Relaxed point defects in MgZn4Se5 (P3m1)

Each is one defect in a periodic cell, named by the atoms that it adds and removes. Nearby atoms may have rearranged, and its site needn't be the most stable one. Unless it was free, the lattice is the bulk crystal's, which may come from another functional.

One interstitial B atom (BMg18Se90Zn72, charge -1), relaxed in r2SCAN:
181
Lattice="12.113 0 0 6.0565 10.4902 0 0 0 33.209" pbc="T T T"
Mg 8.114 0.014 0.014
Mg 0.062 0.097 0.013
Mg 16.17 7.086 0.012
Se 12.128 2.499 0.674
Se 8.123 9.346 0.805
Se 4.039 2.361 0.9
Se 8.078 2.356 0.893
Se 6.05 5.862 0.904
Se 10.06 5.877 0.899
Se 14.146 5.907 0.895
Se 12.12 9.339 0.854
Se 16.216 9.405 1.004
Zn 12.183 2.218 3.125
Zn 11.921 9.292 3.306
Zn 7.836 9.489 3.307
Zn 4.019 2.337 3.375
Zn 8.089 2.325 3.368
Zn 6.062 5.838 3.375
Zn 9.994 5.794 3.38
Zn 14.049 5.782 3.357
Zn 15.833 9.167 3.407
B 0.301 0.313 3.751
Se 10.127 3.467 4.097
Se 13.881 10.47 4.132
Se 3.946 0.007 4.157
Se 6.058 3.499 4.177
Se 14.114 3.502 4.159
Se 16.075 6.882 4.194
Se 12.041 6.976 4.163
Se 8.032 7.061 4.15
Se 17.16 10.349 5.119
Mg 10.177 3.367 6.661
Mg 2.04 3.464 6.723
Mg 8.109 6.94 6.706
Mg 12.132 6.991 6.747
Mg 10.153 10.486 6.713
Mg 14.317 10.487 6.683
Mg 6.094 3.487 6.752
Mg 4.064 7.025 6.769
Mg 6.036 10.315 7.409
Se 4.069 2.321 7.71
Se 8.123 2.312 7.701
Se 10.134 5.737 7.655
Se 6.078 5.828 7.718
Se 14.154 5.795 7.697
Se 12.203 9.348 7.659
Se 12.182 2.306 7.805
Se 8.228 9.231 7.791
Se 16.014 9.185 8.058
Zn 8.107 2.308 10.145
Zn 10.112 5.789 10.095
Zn 14.139 5.8 10.134
Zn 12.135 9.309 10.095
Zn 4.051 2.307 10.153
Zn 12.136 2.343 10.227
Zn 6.071 5.806 10.161
Zn 8.135 9.269 10.228
Zn 16.087 9.254 10.438
Se 12.122 6.979 10.946
Se 2.056 3.487 11.01
Se 6.081 3.472 10.968
Se 10.106 3.486 11.007
Se 8.106 6.938 11.004
Se 6.084 10.461 11.012
Se 10.136 10.477 10.997
Se 8.032 0.017 11.062
Se 4.05 6.899 11.069
Zn 4.079 0.008 13.439
Zn 6.086 3.496 13.416
Zn 10.12 3.502 13.45
Zn 12.137 6.994 13.399
Zn 8.077 0.011 13.488
Zn 2.054 3.502 13.451
Zn 4.063 6.964 13.496
Zn 8.109 6.98 13.45
Zn 6.093 10.486 13.467
Se 4.069 2.334 14.267
Se 8.097 2.342 14.277
Se 12.138 2.33 14.267
Se 6.091 5.812 14.28
Se 10.129 5.827 14.266
Se 14.134 5.826 14.276
Se 8.113 9.317 14.262
Se 12.126 9.306 14.277
Se 16.167 9.318 14.272
Zn 4.046 2.323 16.719
Zn 8.081 2.33 16.723
Zn 12.121 2.323 16.718
Zn 6.067 5.817 16.725
Zn 10.104 5.819 16.719
Zn 14.13 5.819 16.723
Zn 8.084 9.315 16.715
Zn 12.116 9.312 16.724
Zn 16.157 9.317 16.722
Se 2.029 3.491 17.531
Se 6.064 3.491 17.535
Se 10.107 3.492 17.532
Se 4.046 6.988 17.528
Se 8.089 6.989 17.531
Se 12.12 6.988 17.54
Se 6.067 10.485 17.526
Se 10.102 10.486 17.531
Se 14.14 10.488 17.53
Zn 0.021 0.009 19.979
Zn 4.055 0.01 19.983
Zn 8.097 0.01 19.982
Zn 2.038 3.502 19.982
Zn 6.074 3.506 19.984
Zn 10.116 3.505 19.983
Zn 4.058 7.005 19.981
Zn 8.095 7.005 19.982
Zn 12.129 7 19.989
Se 4.055 2.338 20.792
Se 8.093 2.34 20.786
Se 12.131 2.337 20.789
Se 6.074 5.837 20.786
Se 10.107 5.833 20.793
Se 14.152 5.833 20.783
Se 8.092 9.333 20.79
Se 12.131 9.333 20.783
Se 16.171 9.333 20.789
Zn 4.046 2.334 23.25
Zn 8.089 2.333 23.243
Zn 12.125 2.336 23.247
Zn 6.067 5.837 23.243
Zn 14.145 5.833 23.241
Zn 8.086 9.332 23.248
Zn 12.125 9.331 23.24
Zn 16.164 9.332 23.245
Zn 10.101 5.83 23.251
Se 6.074 3.507 24.042
Se 12.128 7.003 24.045
Se 0.014 0.009 24.058
Se 4.055 0.005 24.057
Se 8.091 0.006 24.053
Se 2.032 3.508 24.059
Se 10.108 3.501 24.057
Se 4.052 7.005 24.052
Se 8.087 7.004 24.055
Zn 0.029 0.026 26.528
Zn 4.074 0.018 26.525
Zn 8.108 0.024 26.52
Zn 2.044 3.53 26.528
Zn 6.092 3.528 26.507
Zn 10.125 3.516 26.526
Zn 4.071 7.023 26.519
Zn 8.094 7.027 26.523
Zn 12.149 7.024 26.509
Se 4.071 2.358 27.287
Se 8.096 2.352 27.318
Se 12.141 2.354 27.326
Se 6.078 5.851 27.328
Se 10.119 5.857 27.29
Se 14.163 5.863 27.32
Se 12.149 9.345 27.326
Se 16.176 9.347 27.333
Se 8.101 9.353 27.325
Zn 4.065 2.356 29.744
Zn 10.094 5.85 29.747
Zn 8.07 2.343 29.788
Zn 12.122 2.349 29.806
Zn 6.059 5.849 29.798
Zn 14.146 5.86 29.789
Zn 12.134 9.342 29.8
Zn 8.08 9.351 29.8
Zn 16.169 9.351 29.8
Se 2.056 3.525 30.546
Se 10.086 3.528 30.549
Se 4.058 0.038 30.562
Se 8.095 0.019 30.619
Se 12.125 0.025 30.607
Se 6.063 3.521 30.602
Se 8.085 7.013 30.572
Se 12.115 7.006 30.582
Se 16.163 7.028 30.617
Mg 4.06 0.042 33.144
Mg 2.092 3.597 33.123
Mg 10.04 3.58 33.128
Mg 6.054 3.523 33.201
Mg 8.059 7.028 33.157
Mg 12.086 6.998 33.176

One interstitial B atom (BMg18Se90Zn72, atomic moments summing to 0.6 μB), loosely relaxed in r2SCAN:
181
Lattice="12.113 0 0 6.0565 10.4902 0 0 0 33.209" pbc="T T T"
Se 12.132 2.407 0.765
Se 8.14 9.322 0.787
Se 8.08 2.345 0.909
Se 4.046 2.354 0.915
Se 10.086 5.845 0.907
Se 6.054 5.859 0.906
Se 14.138 5.872 0.909
Se 12.131 9.334 0.876
Se 16.203 9.378 0.992
Zn 12.267 2.329 3.191
Zn 8.043 9.51 3.225
Zn 11.986 9.294 3.315
Zn 8.109 2.345 3.365
Zn 4.081 2.363 3.37
Zn 10.024 5.831 3.371
Zn 14.075 5.812 3.358
Zn 6.088 5.864 3.358
Zn 15.811 9.175 3.38
B 0.477 0.31 3.767
Se 10.161 3.491 4.116
Se 8.054 7.111 4.146
Se 4.029 0.043 4.184
Se 7.867 0.004 4.184
Se 2.061 3.519 4.2
Se 6.1 3.535 4.192
Se 3.995 6.921 4.207
Se 12.072 6.989 4.182
Se 11.202 0.005 4.99
Mg 10.137 3.428 6.693
Mg 8.087 6.969 6.712
Mg 4.047 0.001 6.753
Mg 2.044 3.467 6.775
Mg 6.094 3.488 6.77
Mg 4.034 6.964 6.793
Mg 12.106 6.968 6.766
Mg 14.134 10.459 6.773
Mg 6.002 10.398 7.437
Se 4.072 2.322 7.716
Se 8.115 2.304 7.704
Se 6.075 5.826 7.713
Se 10.092 5.768 7.681
Se 14.124 5.796 7.717
Se 12.103 9.302 7.712
Se 12.146 2.363 7.801
Se 8.159 9.257 7.777
Se 16 9.202 7.939
Zn 10.102 5.795 10.139
Zn 4.051 2.312 10.171
Zn 8.09 2.31 10.163
Zn 12.121 2.349 10.241
Zn 6.072 5.806 10.168
Zn 14.13 5.798 10.166
Zn 8.121 9.276 10.233
Zn 12.11 9.297 10.162
Zn 16.086 9.251 10.362
Se 8.038 0.003 11.033
Se 2.048 3.48 11.011
Se 6.074 3.478 10.983
Se 10.092 3.485 11.009
Se 4.046 6.911 11.042
Se 8.094 6.951 11.003
Se 12.117 6.97 10.979
Se 6.062 10.465 10.985
Se 10.115 10.483 11.008
Zn 6.087 3.492 13.45
Zn 12.137 6.988 13.444
Zn 8.081 0.005 13.481
Zn 2.049 3.492 13.467
Zn 10.115 3.497 13.467
Zn 4.063 6.973 13.488
Zn 8.105 6.978 13.463
Zn 6.083 10.482 13.466
Zn 10.123 10.489 13.466
Se 4.065 2.327 14.269
Se 8.097 2.331 14.275
Se 12.133 2.323 14.267
Se 6.084 5.815 14.272
Se 10.121 5.822 14.269
Se 14.145 5.819 14.27
Se 8.099 9.313 14.264
Se 12.128 9.31 14.273
Se 16.165 9.318 14.267
Zn 4.045 2.325 16.727
Zn 8.078 2.327 16.73
Zn 12.118 2.321 16.729
Zn 6.062 5.819 16.727
Zn 10.102 5.82 16.726
Zn 14.132 5.821 16.726
Zn 8.08 9.314 16.727
Zn 12.116 9.315 16.729
Zn 16.156 9.316 16.729
Se 2.027 3.493 17.529
Se 6.063 3.494 17.534
Se 10.103 3.492 17.529
Se 4.044 6.987 17.53
Se 8.085 6.986 17.529
Se 12.121 6.99 17.537
Se 6.065 10.484 17.526
Se 10.1 10.487 17.529
Se 14.139 10.486 17.529
Zn 0.017 0.009 19.983
Zn 4.052 0.009 19.985
Zn 8.096 0.009 19.985
Zn 2.036 3.502 19.985
Zn 6.074 3.506 19.988
Zn 10.114 3.504 19.985
Zn 4.057 7.005 19.986
Zn 8.093 7.006 19.985
Zn 12.129 7.001 19.99
Se 4.054 2.338 20.788
Se 8.092 2.339 20.788
Se 12.129 2.335 20.789
Se 6.074 5.837 20.786
Se 10.106 5.833 20.787
Se 14.15 5.832 20.781
Se 8.088 9.334 20.79
Se 12.13 9.334 20.783
Se 16.168 9.333 20.791
Zn 4.043 2.335 23.243
Zn 8.085 2.336 23.242
Zn 12.121 2.335 23.243
Zn 6.064 5.834 23.24
Zn 10.098 5.831 23.243
Zn 14.141 5.833 23.237
Zn 8.083 9.331 23.245
Zn 12.122 9.329 23.238
Zn 16.158 9.329 23.243
Se 0.009 0.007 24.049
Se 4.051 0.006 24.049
Se 8.086 0.007 24.046
Se 2.029 3.507 24.049
Se 6.069 3.505 24.043
Se 4.049 7.002 24.047
Se 8.083 7.003 24.05
Se 12.124 7 24.042
Se 10.106 3.503 24.05
Zn 0.027 0.023 26.507
Zn 4.067 0.021 26.507
Zn 8.104 0.024 26.502
Zn 2.043 3.523 26.506
Zn 6.087 3.523 26.498
Zn 10.123 3.517 26.508
Zn 4.067 7.019 26.502
Zn 8.097 7.021 26.507
Zn 12.144 7.019 26.496
Se 4.064 2.356 27.295
Se 8.097 2.35 27.311
Se 12.137 2.351 27.315
Se 6.077 5.848 27.314
Se 10.118 5.852 27.295
Se 14.158 5.854 27.308
Se 8.099 9.348 27.314
Se 12.142 9.344 27.308
Se 16.172 9.346 27.316
Zn 4.054 2.348 29.744
Zn 10.096 5.837 29.744
Zn 8.074 2.335 29.765
Zn 12.118 2.339 29.774
Zn 6.056 5.834 29.767
Zn 14.138 5.849 29.762
Zn 8.075 9.337 29.77
Zn 12.123 9.332 29.762
Zn 16.153 9.332 29.764
Se 4.051 0.023 30.562
Se 8.087 0.007 30.607
Se 12.113 0.009 30.59
Se 2.04 3.517 30.564
Se 6.064 3.509 30.602
Se 10.094 3.512 30.569
Se 8.082 7.001 30.568
Se 12.114 7.003 30.584
Se 16.158 7.011 30.61
Mg 4.084 0.042 33.126
Mg 10.064 3.537 33.138
Mg 2.072 3.557 33.13
Mg 8.08 6.982 33.135
Mg 0.053 0.033 33.17
Mg 8.111 0.01 33.19
Mg 6.059 3.519 33.185
Mg 12.097 6.998 33.161
Mg 16.157 7.051 33.194

One interstitial B atom (BMg18Se90Zn72, charge +2, atomic moments summing to 0.6 μB), relaxed in r2SCAN:
181
Lattice="12.113 0 0 6.0565 10.4902 0 0 0 33.209" pbc="T T T"
Mg 8.083 0.001 -0.002
Mg 6.067 3.503 0.002
Mg 4.043 6.999 -0.003
Mg 12.118 6.996 0.001
Se 4.046 2.337 0.93
Se 8.088 2.334 0.932
Se 12.12 2.333 0.933
Se 6.067 5.838 0.931
Se 10.099 5.831 0.936
Se 14.139 5.83 0.933
Se 8.081 9.331 0.933
Se 12.118 9.33 0.933
Se 16.163 9.332 0.932
Zn 4.029 2.324 3.369
Zn 8.075 2.328 3.369
Zn 12.107 2.32 3.372
Zn 6.056 5.825 3.368
Zn 10.088 5.821 3.374
Zn 14.124 5.815 3.371
Zn 8.066 9.32 3.372
Zn 12.101 9.319 3.371
Zn 16.146 9.318 3.372
Se 2.013 3.488 4.199
Se 6.055 3.495 4.187
Se 10.096 3.494 4.203
Se 4.035 6.985 4.185
Se 8.075 6.994 4.202
Se 12.109 6.989 4.192
Se 6.053 10.486 4.207
Se 10.087 10.487 4.197
Se 14.125 10.489 4.185
Mg 4.026 0.005 6.749
Mg 8.053 0.006 6.735
Mg 6.071 3.508 6.736
Mg 4.03 6.971 6.735
Mg 12.098 6.986 6.745
Mg 2.014 3.485 6.751
Mg 10.104 3.502 6.756
Mg 8.08 7.005 6.756
Mg 18.156 10.484 6.76
Se 4.054 2.343 7.693
Se 8.084 2.336 7.703
Se 12.113 2.323 7.736
Se 6.063 5.835 7.708
Se 10.086 5.829 7.737
Se 14.118 5.819 7.696
Se 8.069 9.335 7.736
Se 12.098 9.32 7.695
Se 16.123 9.309 7.674
Zn 4.054 2.34 10.105
Zn 8.068 2.332 10.117
Zn 6.053 5.819 10.122
Zn 14.105 5.801 10.111
Zn 12.08 9.315 10.11
Zn 16.072 9.277 10.083
Zn 12.113 2.34 10.158
Zn 10.104 5.835 10.161
Zn 8.085 9.314 10.156
Se 8.035 0.003 10.929
Se 4.018 6.957 10.932
Se 18.107 10.453 10.918
Se 4.029 0.021 10.959
Se 2.032 3.477 10.962
Se 6.073 3.505 10.969
Se 10.101 3.49 10.992
Se 8.072 7.005 10.989
Se 12.118 6.998 10.972
Zn 17.615 10.17 13.189
Zn 16.054 6.833 13.347
Zn 13.944 10.488 13.342
Zn 4.121 0.135 13.371
Zn 2.173 3.486 13.377
Zn 9.977 3.533 13.394
Zn 6.149 3.555 13.405
Zn 8.036 6.953 13.399
Zn 12.106 6.99 13.401
Se 15.778 9.112 14.221
Se 8.093 2.287 14.272
Se 12.326 2.26 14.328
Se 4.153 2.395 14.273
Se 14.063 5.747 14.27
Se 10.075 5.835 14.279
Se 6.034 5.873 14.27
Se 12.018 9.302 14.274
Se 8.159 9.521 14.351
B 0.565 0.301 14.896
Zn 8.071 2.32 16.736
Zn 4.078 2.353 16.728
Zn 6.044 5.822 16.733
Zn 14.147 5.839 16.734
Zn 12.141 9.329 16.74
Zn 16.048 9.256 16.655
Se 0.059 0.019 16.847
Zn 12.141 2.561 16.816
Zn 10.125 5.838 16.752
Zn 8.307 9.22 16.852
Se 4.116 0.049 17.607
Se 8.099 0.006 17.565
Se 2.092 3.53 17.595
Se 6.085 3.509 17.567
Se 10.075 3.519 17.571
Se 8.089 6.945 17.577
Se 4.052 6.998 17.567
Se 12.137 7.004 17.557
Zn 8.083 0.039 20.044
Zn 6.085 3.512 20.046
Zn 4.077 6.979 20.046
Zn 12.145 7.012 20.034
Zn 4.109 0.049 20.08
Zn 2.094 3.532 20.068
Zn 10.085 3.526 20.054
Zn 8.096 6.966 20.057
Zn 0.038 0.022 20.683
Se 8.094 2.348 20.841
Se 12.14 2.399 20.837
Se 6.081 5.832 20.845
Se 10.128 5.844 20.834
Se 14.159 5.853 20.839
Se 8.149 9.311 20.836
Se 12.152 9.332 20.843
Se 16.148 9.322 20.833
Se 4.076 2.355 20.869
Zn 8.078 2.334 23.323
Zn 6.062 5.826 23.326
Zn 10.107 5.832 23.318
Zn 14.134 5.834 23.32
Zn 12.125 9.32 23.324
Zn 16.128 9.308 23.35
Zn 4.056 2.339 23.352
Zn 12.119 2.374 23.355
Zn 8.118 9.305 23.354
Se 0.012 0.006 24.055
Se 4.059 0.007 24.11
Se 8.077 0.01 24.109
Se 2.037 3.508 24.111
Se 6.074 3.505 24.114
Se 10.093 3.509 24.106
Se 4.045 6.985 24.108
Se 8.087 6.984 24.105
Se 12.122 6.997 24.106
Zn 0.021 0.012 26.562
Zn 4.062 0.013 26.589
Zn 8.096 0.015 26.589
Zn 2.04 3.514 26.59
Zn 6.079 3.51 26.592
Zn 10.113 3.512 26.586
Zn 4.06 7.006 26.589
Zn 8.096 7.005 26.585
Zn 12.132 7.005 26.583
Se 12.129 2.335 27.347
Se 8.087 9.338 27.347
Se 4.054 2.342 27.359
Se 8.095 2.342 27.36
Se 6.076 5.839 27.36
Se 10.11 5.838 27.359
Se 14.15 5.842 27.36
Se 12.133 9.333 27.359
Se 16.174 9.339 27.351
Zn 4.04 2.33 29.822
Zn 8.075 2.329 29.824
Zn 12.114 2.331 29.816
Zn 6.058 5.827 29.823
Zn 10.097 5.827 29.821
Zn 14.13 5.827 29.822
Zn 8.076 9.323 29.816
Zn 12.113 9.323 29.822
Zn 16.151 9.323 29.819
Se 0.004 0.002 30.62
Se 4.04 0 30.626
Se 2.022 3.499 30.626
Se 6.06 3.499 30.633
Se 10.098 3.499 30.625
Se 4.039 6.994 30.627
Se 8.083 6.995 30.625
Se 12.116 6.996 30.632
Se 14.134 10.488 30.628
Mg 0.008 0.004 33.198
Mg 4.043 0.004 33.205
Mg 2.024 3.499 33.204
Mg 10.104 3.501 33.203
Mg 8.085 7 33.203

One interstitial P atom (Mg18PSe90Zn72, charge -3), loosely relaxed in r2SCAN:
181
Lattice="12.113 0 0 6.0565 10.4902 0 0 0 33.209" pbc="T T T"
Mg 6.278 3.445 0.024
Mg 4.132 6.942 0.004
Mg 10.265 10.312 0.066
Mg 2.169 3.531 0.42
Se 8.389 2.33 0.836
Se 6.184 5.79 0.947
Se 10.207 5.787 0.939
Se 12.302 9.079 0.881
Se 16.27 9.286 0.949
Se 4.258 2.219 0.96
Se 8.185 9.215 0.961
Se 12.272 2.174 1.129
Se 14.359 5.894 1.289
Zn 8.229 2.264 3.242
Zn 10.22 5.747 3.337
Zn 12.249 9.201 3.283
Zn 4.175 2.247 3.38
Zn 6.176 5.765 3.363
Zn 8.176 9.232 3.365
Zn 16.253 9.246 3.361
Zn 12.207 2.229 3.504
Zn 14.285 5.815 3.638
Se 6.208 3.421 4.186
Se 10.193 3.439 4.248
Se 8.204 6.909 4.225
Se 10.227 10.392 4.188
Se 14.232 10.437 4.172
Se 2.164 3.408 4.287
Se 12.191 6.936 4.299
Se 4.233 6.967 4.338
Se 6.169 10.379 4.276
Mg 6.135 3.455 6.735
Mg 10.164 10.439 6.734
Mg 14.194 10.455 6.721
Mg 2.102 3.446 6.813
Mg 10.154 3.462 6.783
Mg 8.141 6.95 6.761
Mg 12.164 6.962 6.822
Mg 6.121 10.436 6.805
Mg 4.134 6.975 6.858
Se 4.129 2.277 7.729
Se 8.137 2.284 7.729
Se 12.176 2.293 7.741
Se 14.202 5.793 7.745
Se 8.153 9.281 7.737
Se 12.184 9.307 7.736
Se 6.143 5.769 7.757
Se 10.148 5.788 7.762
Se 16.195 9.316 7.769
Zn 4.067 2.29 10.165
Zn 8.092 2.292 10.163
Zn 12.132 2.296 10.171
Zn 6.088 5.784 10.189
Zn 10.111 5.793 10.192
Zn 14.155 5.792 10.175
Zn 8.101 9.286 10.17
Zn 12.134 9.298 10.168
Zn 16.164 9.301 10.201
Se 2.046 3.461 10.982
Se 6.081 3.459 10.997
Se 10.113 3.46 10.992
Se 4.065 6.962 10.989
Se 8.098 6.966 11.006
Se 12.139 6.967 10.987
Se 6.087 10.46 10.993
Se 10.116 10.458 10.991
Se 14.146 10.465 11.006
Zn 2.038 3.488 13.441
Zn 4.055 6.983 13.448
Zn 12.132 6.989 13.445
Zn 10.112 10.486 13.45
Zn 6.074 3.486 13.455
Zn 10.113 3.487 13.45
Zn 8.092 6.991 13.464
Zn 6.078 10.486 13.453
Zn 14.144 10.488 13.464
Se 4.048 2.322 14.248
Se 6.067 5.816 14.248
Se 10.11 5.817 14.243
Se 14.142 5.815 14.244
Se 16.164 9.314 14.241
Se 8.088 2.326 14.255
Se 12.128 2.324 14.25
Se 8.09 9.321 14.255
Se 12.12 9.314 14.252
Zn 4.014 2.315 16.725
Zn 8.045 2.323 16.73
Zn 12.099 2.32 16.728
Zn 6.027 5.802 16.724
Zn 10.076 5.81 16.717
Zn 14.109 5.797 16.722
Zn 8.06 9.322 16.732
Zn 12.078 9.311 16.729
Zn 16.123 9.305 16.712
Se 6.027 3.483 17.515
Se 10.075 3.487 17.499
Se 14.116 3.48 17.524
Se 8.054 6.981 17.479
Se 12.094 6.977 17.5
Se 16.123 6.979 17.499
Se 10.075 10.486 17.529
Se 14.109 10.476 17.493
Se 18.139 10.477 17.495
Zn 12.063 0.008 19.985
Zn 4.006 0.089 20.039
Zn 2.051 3.457 20.031
Zn 5.944 3.467 20.019
Zn 10.072 3.505 19.987
Zn 8.041 7.003 19.956
Zn 12.089 6.987 19.986
Zn 16.102 6.986 19.986
Zn 14.096 10.479 19.978
Se 8.035 2.327 20.694
Se 12.077 2.333 20.747
Se 6.02 5.843 20.719
Se 10.05 5.843 20.747
Se 8.027 9.327 20.705
Se 12.079 9.316 20.735
Se 16.103 9.312 20.747
Se 14.091 5.815 20.767
Se 4.001 2.341 20.907
Zn 8.018 2.333 23.16
Zn 12.051 2.358 23.246
Zn 5.991 5.895 23.195
Zn 10.015 5.87 23.241
Zn 7.973 9.306 23.177
Zn 12.072 9.294 23.217
Zn 16.056 9.29 23.238
Zn 14.049 5.759 23.262
Se 9.992 3.528 23.926
Se 6.096 3.596 23.916
Se 10.019 10.392 23.888
Se 18.075 10.477 23.936
Se 8.007 0.016 23.995
Se 7.994 7.023 24.029
Se 12.054 6.99 24.037
Se 16.059 6.973 24.043
Zn 3.952 2.369 24.069
Se 13.933 3.538 24.173
Zn 11.972 0.001 26.415
Zn 9.886 3.523 26.398
Zn 6.122 3.604 26.404
Zn 10.024 10.391 26.365
Zn 12.041 6.968 26.548
Zn 14.061 10.483 26.485
Se 4.136 2.297 26.621
Zn 16.013 6.948 26.557
Zn 7.968 7.053 26.552
Zn 13.995 3.326 27.037
Se 11.715 2.256 27.174
Se 7.951 2.311 27.288
Se 9.965 5.839 27.265
Se 12.037 9.328 27.257
Se 16.045 9.276 27.312
Se 7.968 9.402 27.252
Se 14.011 5.808 27.412
Se 5.968 5.855 27.35
P 2.061 2.475 29.193
Zn 1.963 0.16 29.389
Zn 7.974 2.318 29.747
Zn 12.008 9.474 29.712
Zn 9.866 5.931 29.767
Zn 16.068 9.267 29.807
Zn 11.979 2.441 29.859
Zn 6.016 5.918 29.854
Zn 13.826 5.903 29.896
Zn 4.021 2.441 30.234
Se 9.891 3.56 30.509
Se 11.841 7.24 30.511
Se 8.011 0.011 30.592
Se 7.941 7.156 30.572
Se 11.913 0.015 30.678
Se 6.055 3.576 30.683
Se 15.994 6.938 30.653
Se 4.07 0.035 30.783
Se 13.063 4.382 31.669
Mg 10.585 3.553 32.985
Mg 12.354 6.593 32.998
Mg 8.2 6.906 33.064
Mg 6.193 10.417 33.178
Mg 14.224 10.448 33.171

One interstitial P atom (Mg18PSe90Zn72, charge -1), loosely relaxed in r2SCAN:
181
Lattice="12.113 0 0 6.0565 10.4902 0 0 0 33.209" pbc="T T T"
Se 16.013 9.226 0.559
Se 12.066 2.29 0.837
Se 8.034 9.274 0.834
Se 4.004 2.296 0.9
Se 8.044 2.295 0.88
Se 14.06 5.748 0.865
Se 6.026 5.793 0.879
Se 10.047 5.78 0.9
Se 12.025 9.276 0.867
Zn 16.074 9.264 2.985
Zn 12.019 2.183 3.346
Zn 14.053 5.732 3.336
Zn 7.913 9.299 3.34
Zn 12.003 9.281 3.339
Zn 3.958 2.273 3.377
Zn 8.014 2.259 3.356
Zn 5.979 5.791 3.355
Zn 10.026 5.776 3.375
P 18.016 10.386 3.647
Se 16.048 6.955 4.027
Se 14.057 10.399 4.034
Se 10.044 3.445 4.179
Se 14.04 3.422 4.178
Se 6.001 3.452 4.171
Se 12.053 6.944 4.168
Se 8.016 6.959 4.179
Se 9.996 10.431 4.176
Se 17.217 9.934 5.701
Mg 16.366 7.385 6.594
Mg 14.571 10.489 6.6
Mg 4.142 0.048 6.752
Mg 10.174 3.515 6.761
Mg 2.106 3.576 6.753
Mg 6.141 3.552 6.756
Mg 8.12 7.07 6.761
Mg 12.227 7.067 6.762
Se 14.337 5.951 7.603
Se 12.313 9.454 7.601
Se 8.162 2.322 7.682
Se 4.116 2.385 7.716
Se 6.085 5.918 7.683
Se 10.177 5.887 7.68
Mg 12.091 0 7.937
Se 12.217 2.505 7.863
Se 8.268 9.345 7.865
Se 15.959 9.222 8.336
Zn 14.235 5.918 10.042
Zn 12.23 9.386 10.04
Zn 8.15 2.361 10.126
Zn 6.109 5.895 10.127
Zn 10.173 5.885 10.118
Zn 4.104 2.384 10.158
Zn 12.188 2.504 10.283
Zn 8.252 9.323 10.285
Zn 16.149 9.336 10.67
Se 12.204 7.06 10.931
Se 0.121 0.086 11.026
Se 4.178 0.062 11.008
Se 2.129 3.608 11.009
Se 6.138 3.556 10.958
Se 10.125 3.577 11.025
Se 8.149 7 11.024
Se 8.062 0.11 11.131
Se 4.116 6.947 11.135
Zn 4.122 0.062 13.447
Zn 6.116 3.548 13.405
Zn 2.098 3.571 13.449
Zn 12.183 7.056 13.387
Zn 0.081 0.068 13.501
Zn 8.094 0.088 13.543
Zn 10.143 3.566 13.466
Zn 4.103 6.997 13.548
Zn 8.141 7.033 13.466
Se 4.099 2.385 14.27
Se 8.122 2.414 14.3
Se 12.173 2.398 14.272
Se 6.135 5.852 14.297
Se 10.169 5.891 14.271
Se 14.16 5.879 14.294
Se 8.146 9.372 14.273
Se 12.156 9.353 14.292
Se 16.207 9.376 14.282
Zn 4.065 2.353 16.72
Zn 8.087 2.36 16.739
Zn 12.136 2.356 16.723
Zn 6.079 5.835 16.736
Zn 10.123 5.85 16.722
Zn 14.137 5.841 16.733
Zn 8.104 9.34 16.724
Zn 12.122 9.33 16.732
Zn 16.174 9.345 16.73
Se 0.03 0.023 17.529
Se 4.061 0.026 17.539
Se 8.091 0.02 17.533
Se 2.046 3.513 17.539
Se 10.117 3.52 17.536
Se 4.056 7.009 17.534
Se 8.101 7.01 17.536
Se 6.075 3.516 17.555
Se 12.135 7.012 17.555
Zn 0.017 0.017 19.982
Zn 4.052 0.017 19.987
Zn 8.093 0.015 19.983
Zn 2.036 3.51 19.987
Zn 6.072 3.51 19.999
Zn 10.113 3.515 19.985
Zn 4.054 7.011 19.984
Zn 8.094 7.011 19.985
Zn 12.129 7.007 19.999
Se 4.049 2.342 20.791
Se 8.092 2.343 20.788
Se 12.126 2.343 20.788
Se 6.071 5.843 20.788
Se 10.105 5.84 20.792
Se 14.149 5.839 20.789
Se 8.087 9.339 20.788
Se 12.126 9.34 20.788
Se 16.165 9.339 20.788
Zn 4.035 2.327 23.241
Zn 8.076 2.327 23.24
Zn 12.112 2.326 23.241
Zn 6.055 5.827 23.24
Zn 10.092 5.824 23.242
Zn 14.133 5.825 23.242
Zn 8.072 9.323 23.241
Zn 12.113 9.324 23.241
Zn 16.149 9.321 23.242
Se 2.019 3.494 24.033
Se 6.057 3.495 24.028
Se 10.096 3.494 24.034
Se 4.039 6.992 24.041
Se 8.077 6.993 24.034
Se 12.113 6.992 24.029
Se 6.056 10.488 24.041
Se 10.094 10.489 24.034
Se 14.133 10.489 24.041
Zn 2.019 3.493 26.492
Zn 6.059 3.495 26.486
Zn 10.098 3.496 26.493
Zn 4.04 6.995 26.504
Zn 8.08 6.992 26.493
Zn 12.114 6.99 26.487
Zn 6.055 10.485 26.505
Zn 10.093 10.489 26.493
Zn 14.138 10.485 26.504
Se 4.038 2.327 27.29
Se 8.073 2.33 27.288
Se 12.11 2.326 27.295
Se 6.059 5.819 27.287
Se 10.094 5.823 27.292
Se 14.125 5.819 27.287
Se 8.075 9.317 27.296
Se 12.106 9.316 27.286
Se 16.149 9.318 27.315
Zn 8.046 2.317 29.749
Zn 6.045 5.783 29.747
Zn 14.098 5.783 29.749
Zn 12.075 9.287 29.748
Zn 4.019 2.301 29.751
Zn 12.085 2.296 29.76
Zn 10.074 5.798 29.755
Zn 8.048 9.293 29.762
Zn 16.12 9.29 29.796
Se 4.017 6.932 30.525
Se 14.082 10.477 30.526
Se 2 3.459 30.561
Se 6.033 3.466 30.585
Se 10.071 3.473 30.565
Se 8.057 6.96 30.564
Se 12.092 6.962 30.573
Se 10.07 10.466 30.562
Se 18.15 10.461 30.556
Mg 3.975 6.844 33.102
Mg 13.988 10.483 33.103
Mg 14.088 3.425 33.151
Mg 6.024 3.461 33.185
Mg 10.058 3.462 33.155
Mg 8.047 6.948 33.154
Mg 12.058 6.944 33.167
Mg 18.112 10.436 33.151
Mg 10.029 10.463 33.152
